Relaxed structures from a DFT study of a single Mo adatom at a close-packed step, with Co in every second site of its edge, of Mo(110)

They can include metastable forms and reference structures, such as a clean host or a free molecule. Learned potentials proposed many of the starting structures, and made any amorphous part.

A clean slab (Co2Mo78, net moment 5 μB), relaxed in r2SCAN+rVV10 with the first 40 atoms held:
80
Lattice="10.8887 0 0 0 11.7612 0 0 0 24.7" pbc="T T F"
Mo 0.907 3.36 2
Mo 3.63 3.36 2
Mo 6.352 3.36 2
Mo 9.074 3.36 2
Mo 1.815 0.84 2.485
Mo 4.537 0.84 2.485
Mo 7.259 0.84 2.485
Mo 9.981 0.84 2.485
Mo 0 10.081 2.97
Mo 2.722 10.081 2.97
Mo 5.444 10.081 2.97
Mo 8.166 10.081 2.97
Mo 0.907 7.561 3.455
Mo 3.63 7.561 3.455
Mo 6.352 7.561 3.455
Mo 9.074 7.561 3.455
Mo 1.815 5.04 3.94
Mo 4.537 5.04 3.94
Mo 7.259 5.04 3.94
Mo 9.981 5.04 3.94
Mo 0 2.52 4.425
Mo 2.722 2.52 4.425
Mo 5.444 2.52 4.425
Mo 8.166 2.52 4.425
Mo 0.907 0 4.91
Mo 3.63 0 4.91
Mo 6.352 0 4.91
Mo 9.074 0 4.91
Mo 1.815 9.241 5.395
Mo 4.537 9.241 5.395
Mo 7.259 9.241 5.395
Mo 9.981 9.241 5.395
Mo 0 6.721 5.88
Mo 2.722 6.721 5.88
Mo 5.444 6.721 5.88
Mo 8.166 6.721 5.88
Mo 0.907 4.2 6.365
Mo 3.63 4.2 6.365
Mo 6.352 4.2 6.365
Mo 9.074 4.2 6.365
Mo 1.802 1.656 6.873
Mo 4.516 1.659 6.874
Mo 7.246 1.656 6.873
Mo 9.96 1.659 6.874
Mo 2.689 10.906 7.365
Mo 5.415 10.906 7.364
Mo 8.134 10.906 7.365
Mo 10.86 10.906 7.364
Mo 0.885 8.388 7.831
Mo 3.606 8.394 7.832
Mo 6.329 8.388 7.831
Mo 9.05 8.394 7.832
Mo 1.8 5.875 8.316
Mo 4.513 5.874 8.315
Mo 7.245 5.875 8.316
Mo 9.957 5.874 8.315
Mo 2.73 3.334 8.813
Mo 8.174 3.334 8.813
Mo 5.436 3.359 8.761
Mo 10.881 3.359 8.761
Mo 3.612 0.808 9.336
Mo 9.056 0.808 9.336
Mo 0.884 0.851 9.317
Mo 6.328 0.851 9.317
Mo 1.84 10.081 9.694
Mo 4.555 10.069 9.689
Mo 7.284 10.081 9.694
Mo 10 10.069 9.689
Mo 2.714 7.543 10.17
Mo 8.158 7.543 10.17
Mo 5.435 7.555 10.159
Mo 10.88 7.555 10.159
Mo 0.903 4.999 10.597
Mo 3.628 5.05 10.612
Mo 6.347 4.999 10.597
Mo 9.072 5.05 10.612
Co 4.537 2.608 10.925
Co 9.982 2.608 10.925
Mo 1.851 2.588 10.995
Mo 7.295 2.588 10.995

A clean slab (Co2Mo78, net moment 1.8 μB), relaxed in PBEsol with the first 40 atoms held:
80
Lattice="10.8412 0 0 0 11.7099 0 0 0 24.5923" pbc="T T F"
Mo 0.903 3.346 1.991
Mo 3.614 3.346 1.991
Mo 6.324 3.346 1.991
Mo 9.034 3.346 1.991
Mo 1.807 0.836 2.474
Mo 4.517 0.836 2.474
Mo 7.228 0.836 2.474
Mo 9.938 0.836 2.474
Mo 0 10.037 2.957
Mo 2.71 10.037 2.957
Mo 5.421 10.037 2.957
Mo 8.131 10.037 2.957
Mo 0.903 7.528 3.44
Mo 3.614 7.528 3.44
Mo 6.324 7.528 3.44
Mo 9.034 7.528 3.44
Mo 1.807 5.018 3.923
Mo 4.517 5.018 3.923
Mo 7.228 5.018 3.923
Mo 9.938 5.018 3.923
Mo 0 2.509 4.406
Mo 2.71 2.509 4.406
Mo 5.421 2.509 4.406
Mo 8.131 2.509 4.406
Mo 0.903 0 4.889
Mo 3.614 0 4.889
Mo 6.324 0 4.889
Mo 9.034 0 4.889
Mo 1.807 9.201 5.372
Mo 4.517 9.201 5.372
Mo 7.228 9.201 5.372
Mo 9.938 9.201 5.372
Mo 0 6.691 5.855
Mo 2.71 6.691 5.855
Mo 5.421 6.691 5.855
Mo 8.131 6.691 5.855
Mo 0.903 4.182 6.337
Mo 3.614 4.182 6.337
Mo 6.324 4.182 6.337
Mo 9.034 4.182 6.337
Mo 1.792 1.648 6.841
Mo 7.213 1.648 6.841
Mo 4.494 1.65 6.854
Mo 9.915 1.65 6.854
Mo 2.68 10.862 7.329
Mo 5.394 10.861 7.328
Mo 8.1 10.862 7.329
Mo 10.815 10.861 7.328
Mo 0.88 8.354 7.794
Mo 3.591 8.359 7.794
Mo 6.301 8.354 7.794
Mo 9.012 8.359 7.794
Mo 4.493 5.845 8.28
Mo 9.914 5.845 8.28
Mo 1.795 5.851 8.274
Mo 7.215 5.851 8.274
Mo 0.005 3.344 8.714
Mo 5.426 3.344 8.714
Mo 2.704 3.318 8.766
Mo 8.125 3.318 8.766
Mo 0.882 0.844 9.285
Mo 3.596 0.787 9.295
Mo 6.303 0.844 9.285
Mo 9.017 0.787 9.295
Mo 1.831 10.028 9.643
Mo 4.531 10.023 9.643
Mo 7.251 10.028 9.643
Mo 9.951 10.023 9.643
Mo 2.707 7.509 10.125
Mo 5.412 7.518 10.11
Mo 8.128 7.509 10.125
Mo 10.832 7.518 10.11
Mo 0.91 4.966 10.547
Mo 6.331 4.966 10.547
Mo 3.598 5.046 10.568
Mo 9.018 5.046 10.568
Co 4.51 2.637 10.733
Co 9.931 2.637 10.733
Mo 1.837 2.578 10.958
Mo 7.257 2.578 10.958

A clean slab (Co2Mo78, net moment 3 μB), relaxed in RPBE with the first 40 atoms held:
80
Lattice="10.9981 0 0 0 11.8794 0 0 0 24.9482" pbc="T T F"
Mo 0.916 3.394 2.02
Mo 3.666 3.394 2.02
Mo 6.415 3.394 2.02
Mo 9.165 3.394 2.02
Mo 1.833 0.849 2.51
Mo 4.583 0.849 2.51
Mo 7.332 0.849 2.51
Mo 10.082 0.849 2.51
Mo 0 10.182 3
Mo 2.75 10.182 3
Mo 5.499 10.182 3
Mo 8.249 10.182 3
Mo 0.916 7.637 3.49
Mo 3.666 7.637 3.49
Mo 6.415 7.637 3.49
Mo 9.165 7.637 3.49
Mo 1.833 5.091 3.98
Mo 4.583 5.091 3.98
Mo 7.332 5.091 3.98
Mo 10.082 5.091 3.98
Mo 0 2.546 4.47
Mo 2.75 2.546 4.47
Mo 5.499 2.546 4.47
Mo 8.249 2.546 4.47
Mo 0.916 0 4.959
Mo 3.666 0 4.959
Mo 6.415 0 4.959
Mo 9.165 0 4.959
Mo 1.833 9.334 5.449
Mo 4.583 9.334 5.449
Mo 7.332 9.334 5.449
Mo 10.082 9.334 5.449
Mo 0 6.788 5.939
Mo 2.75 6.788 5.939
Mo 5.499 6.788 5.939
Mo 8.249 6.788 5.939
Mo 0.916 4.243 6.429
Mo 3.666 4.243 6.429
Mo 6.415 4.243 6.429
Mo 9.165 4.243 6.429
Mo 1.816 1.673 6.943
Mo 7.315 1.673 6.943
Mo 4.558 1.674 6.951
Mo 10.056 1.674 6.951
Mo 2.714 11.017 7.437
Mo 5.468 11.016 7.434
Mo 8.213 11.017 7.437
Mo 10.967 11.016 7.434
Mo 0.892 8.474 7.91
Mo 3.641 8.479 7.91
Mo 6.391 8.474 7.91
Mo 9.14 8.479 7.91
Mo 1.82 5.935 8.399
Mo 4.558 5.931 8.403
Mo 7.319 5.935 8.399
Mo 10.057 5.931 8.403
Mo 0.002 3.396 8.847
Mo 5.501 3.396 8.847
Mo 2.751 3.367 8.907
Mo 8.25 3.367 8.907
Mo 3.652 0.805 9.423
Mo 9.151 0.805 9.423
Mo 0.898 0.862 9.414
Mo 6.397 0.862 9.414
Mo 1.855 10.18 9.778
Mo 4.596 10.174 9.777
Mo 7.354 10.18 9.778
Mo 10.095 10.174 9.777
Mo 2.745 7.62 10.268
Mo 5.492 7.631 10.254
Mo 8.245 7.62 10.268
Mo 10.991 7.631 10.254
Mo 0.924 5.044 10.698
Mo 6.423 5.044 10.698
Mo 3.658 5.12 10.717
Mo 9.157 5.12 10.717
Co 4.588 2.659 10.956
Co 10.087 2.659 10.956
Mo 1.869 2.612 11.115
Mo 7.368 2.612 11.115
